Relaxed point defects in Al2BiP (I-42d)

Each is one defect in a periodic cell, named by the atoms that it adds and removes. Nearby atoms may have rearranged, and its site needn't be the most stable one. Unless it was free, the lattice is the bulk crystal's, which may come from another functional.

One interstitial N atom (Al24Bi12NP12, charge -3), loosely relaxed in r2SCAN+rVV10:
49
Lattice="2.9507 -8.8521 -5.8252 2.9507 8.8521 -5.8252 8.8521 -2.9507 5.8252" pbc="T T T"
Bi 5.92 -2.95 -8.73
Bi 5.9 2.969 -8.704
Al 4.321 -4.758 -7.368
Al 7.356 -1.095 -7.321
Al 4.392 1.228 -7.247
P 5.769 -5.935 -5.91
Bi 3.066 -2.932 -5.771
Bi 8.88 -2.708 -5.849
P 5.869 0.013 -5.831
Bi 8.845 2.976 -5.781
Al 7.589 -4.858 -4.765
Al 4.678 4.426 -4.46
Al 4.681 -7.352 -4.396
Al 13.018 -4.414 -4.362
Al 7.069 1.484 -4.39
Al 4.8 -1.492 -4.252
Al 10.642 -1.39 -4.319
P 6.063 -3.127 -3.069
P 5.849 2.963 -3.055
P 5.917 -8.811 -2.962
P 11.804 -2.94 -2.901
Bi 8.806 0.009 -2.861
Bi 3.076 0.117 -2.805
Bi 8.731 5.769 -2.721
Bi 8.9 -5.887 -2.62
Al 10.32 -10.011 -1.559
Al 4.526 -4.084 -1.52
Al 7.396 -1.959 -1.506
Al 1.528 -1.708 -1.504
Al 10.329 1.787 -1.468
Al 7.343 -7.673 -1.381
Al 10.423 -4.12 -1.328
Al 4.731 1.949 -1.16
Al 6.999 3.884 -1.131
P 2.954 -2.973 -0.055
Bi 5.889 -0.296 -0.063
P 8.892 -8.837 0.014
Bi 11.715 -0.01 0.011
N 5.866 2.9 0.027
P 8.936 2.999 -0.022
P 8.904 -2.963 0.053
Al 7.134 1.845 1.061
Al 10.076 -7.333 1.441
Al 7.637 -4.355 1.531
Al 4.145 -1.586 1.51
Al 9.992 -1.462 1.585
P 8.701 0.122 2.785
P 8.87 -5.886 2.905
Bi 8.836 -2.93 5.788

One interstitial N atom (Al24Bi12NP12, charge -1), loosely relaxed in r2SCAN+rVV10:
49
Lattice="2.9507 -8.8521 -5.8252 2.9507 8.8521 -5.8252 8.8521 -2.9507 5.8252" pbc="T T T"
Bi 5.913 -3.052 -8.867
Al 7.312 -1.142 -7.566
Al 4.644 1.003 -7.477
Al 4.461 -4.685 -7.281
N 6.039 -0.062 -6.907
Bi 3.043 2.845 -5.987
P 5.931 -5.863 -5.813
Bi 2.997 -2.919 -5.806
Bi 14.711 -2.945 -5.765
Bi 8.733 -2.764 -5.834
P 5.899 5.862 -5.822
Bi 8.777 2.834 -5.744
P 5.466 0.218 -5.311
Al 4.729 -7.332 -4.393
Al 10.618 -1.438 -4.39
Al 4.714 4.307 -4.439
Al 12.946 -4.463 -4.346
Al 7.123 -4.396 -4.348
Al 4.646 -1.568 -4.102
Al 7.042 1.453 -4.109
P 5.973 -8.835 -3.037
Bi 2.949 -5.851 -2.97
Bi 8.871 -5.886 -2.877
P 11.767 -2.957 -2.949
P 11.784 2.947 -2.898
Bi 8.846 5.905 -2.901
P 5.946 -3.039 -2.787
Bi 2.886 0 -2.754
Bi 8.933 -0.002 -2.835
P 5.889 3.034 -2.795
Al 10.356 -10.036 -1.477
Al 7.35 -7.668 -1.465
Al 4.428 -4.22 -1.396
Al 10.358 -4.115 -1.419
Al 1.413 -1.786 -1.375
Al 7.457 -1.787 -1.425
Al 4.442 1.776 -1.405
Al 10.347 1.791 -1.362
Al 7.302 4.269 -1.358
P 8.867 -8.837 -0.034
Bi 5.965 -0.006 -0.02
P 8.79 2.984 -0.005
P 8.873 -2.982 0.065
Al 10.034 -7.333 1.425
Al 4.19 -1.491 1.389
Al 10.129 -1.464 1.446
Al 7.626 -4.465 1.471
Al 7.677 1.481 1.486
P 8.904 0.003 2.906

One interstitial N atom (Al24Bi12NP12, charge +1), loosely relaxed in r2SCAN+rVV10:
49
Lattice="2.9507 -8.8521 -5.8252 2.9507 8.8521 -5.8252 8.8521 -2.9507 5.8252" pbc="T T T"
Bi 5.775 -3.252 -8.978
Bi 5.84 3.032 -8.686
Al 7.485 -1.297 -7.617
Al 4.775 0.82 -7.605
Al 4.37 -4.791 -7.228
N 6.096 -0.328 -7.04
P 5.877 -5.893 -5.776
Bi 2.971 -2.946 -5.817
Bi 8.743 -2.878 -5.815
Bi 14.716 -2.939 -5.756
Bi 8.826 2.88 -5.767
P 5.52 0.146 -5.48
Bi 2.924 3.305 -5.523
Al 12.925 -4.411 -4.372
Al 10.597 -1.444 -4.398
Al 5.061 4.432 -4.352
Al 4.669 -7.337 -4.323
Al 7.061 -4.413 -4.335
Al 4.595 -1.547 -4.165
Al 7.085 1.442 -4.228
P 6 -8.835 -3.053
Bi 8.831 -5.874 -2.878
P 11.739 -2.952 -2.923
Bi 8.835 5.896 -2.903
P 5.919 -2.981 -2.83
Bi 2.888 0.027 -2.793
Bi 8.936 -0.003 -2.842
P 5.941 2.953 -2.785
Al 7.354 -7.671 -1.459
Al 10.29 -10.066 -1.438
Al 4.472 -4.177 -1.39
Al 10.328 -4.137 -1.41
Al 1.419 -1.751 -1.389
Al 7.439 -1.767 -1.443
Al 4.401 1.778 -1.391
Al 10.301 1.878 -1.424
Al 7.337 4.228 -1.369
Bi 6 0.046 -0.058
P 8.839 -8.846 -0.014
P 3.028 -2.881 -0.021
P 8.878 -2.941 0.043
P 8.79 2.995 0.019
Al 10.006 -7.354 1.439
Al 4.282 -1.416 1.374
Al 7.65 -4.419 1.473
Al 10.035 -1.461 1.524
Al 7.649 1.509 1.502
P 8.852 -5.872 2.918
P 8.792 -0.014 2.945

One interstitial N atom (Al24Bi12NP12, charge -2, atomic moments summing to 0.6 μB), loosely relaxed in r2SCAN+rVV10:
49
Lattice="2.9507 -8.8521 -5.8252 2.9507 8.8521 -5.8252 8.8521 -2.9507 5.8252" pbc="T T T"
Bi 5.917 -2.949 -8.745
Bi 5.886 2.984 -8.697
Al 4.33 -4.739 -7.369
Al 7.347 -1.112 -7.32
Al 4.402 1.218 -7.248
P 5.758 -5.927 -5.906
Bi 8.903 -2.72 -5.852
Bi 3.071 -2.93 -5.767
P 5.876 0.003 -5.831
Bi 8.838 2.978 -5.795
Al 7.599 -4.879 -4.768
Al 4.663 4.418 -4.469
Al 4.653 -7.331 -4.39
Al 13.015 -4.405 -4.366
Al 7.073 1.48 -4.401
Al 4.843 -1.52 -4.265
Al 10.646 -1.394 -4.309
P 6.094 -3.135 -3.061
P 5.838 2.951 -3.069
P 5.884 -8.786 -2.946
P 11.807 -2.939 -2.897
Bi 8.796 0.012 -2.86
Bi 3.135 0.07 -2.79
Bi 8.729 5.861 -2.791
Bi 8.92 -5.887 -2.623
Al 10.32 -9.979 -1.537
Al 4.53 -4.082 -1.532
Al 7.42 -1.966 -1.49
Al 1.51 -1.704 -1.497
Al 10.331 1.783 -1.476
Al 7.351 -7.665 -1.384
Al 10.435 -4.115 -1.318
Al 4.691 1.957 -1.175
Al 6.978 3.86 -1.156
P 2.936 -2.988 -0.072
P 8.94 3.024 -0.054
P 8.883 -8.825 0.028
Bi 11.717 -0.019 0
N 5.858 2.862 0.006
P 8.928 -2.959 0.089
Bi 5.917 -0.371 0.062
Al 7.15 1.86 1.053
Al 10.077 -7.323 1.442
Al 7.629 -4.377 1.517
Al 4.013 -1.57 1.508
Al 10.031 -1.444 1.604
P 8.719 0.116 2.792
P 8.865 -5.88 2.903
Bi 8.826 -2.918 5.785

One interstitial N atom (Al24Bi12NP12, atomic moments summing to 0.5 μB), loosely relaxed in r2SCAN+rVV10:
49
Lattice="2.9507 -8.8521 -5.8252 2.9507 8.8521 -5.8252 8.8521 -2.9507 5.8252" pbc="T T T"
Bi 5.891 -3.051 -8.873
Al 7.241 -1.127 -7.561
Al 4.629 1.026 -7.609
Al 4.452 -4.692 -7.287
N 5.959 -0.023 -6.875
Bi 2.984 -2.89 -5.857
Bi 8.712 -2.763 -5.862
Bi 3.132 2.727 -5.895
P 5.923 -5.856 -5.82
Bi 14.715 -2.943 -5.764
Bi 8.829 2.869 -5.777
P 5.904 5.857 -5.798
P 5.63 0.184 -5.237
Al 4.738 -7.334 -4.403
Al 12.944 -4.471 -4.376
Al 7.104 -4.375 -4.36
Al 10.6 -1.431 -4.435
Al 4.743 4.321 -4.4
Al 4.579 -1.566 -4.103
Al 7.149 1.555 -4.093
P 5.936 -8.835 -3.007
Bi 2.968 -5.816 -3.01
P 11.734 -2.965 -3.005
Bi 8.856 -5.877 -2.911
P 11.8 2.93 -2.879
Bi 8.85 5.908 -2.883
P 5.917 -3.018 -2.799
Bi 8.928 -0.044 -2.813
P 5.905 3.04 -2.77
Bi 2.865 0.001 -2.724
Al 10.358 -10.034 -1.473
Al 7.363 -7.669 -1.485
Al 10.323 -4.1 -1.454
Al 4.422 -4.205 -1.391
Al 7.403 -1.79 -1.4
Al 10.405 1.706 -1.378
Al 4.443 1.777 -1.398
Al 1.414 -1.803 -1.347
Al 7.337 4.256 -1.342
P 8.873 -8.821 -0.044
Bi 5.934 -0.004 0.007
P 8.84 2.93 -0.018
P 8.855 -2.986 0.06
Al 10.041 -7.308 1.401
Al 4.17 -1.493 1.43
Al 7.634 -4.459 1.501
Al 10.095 -1.502 1.474
Al 7.674 1.48 1.478
P 8.894 0.005 2.902
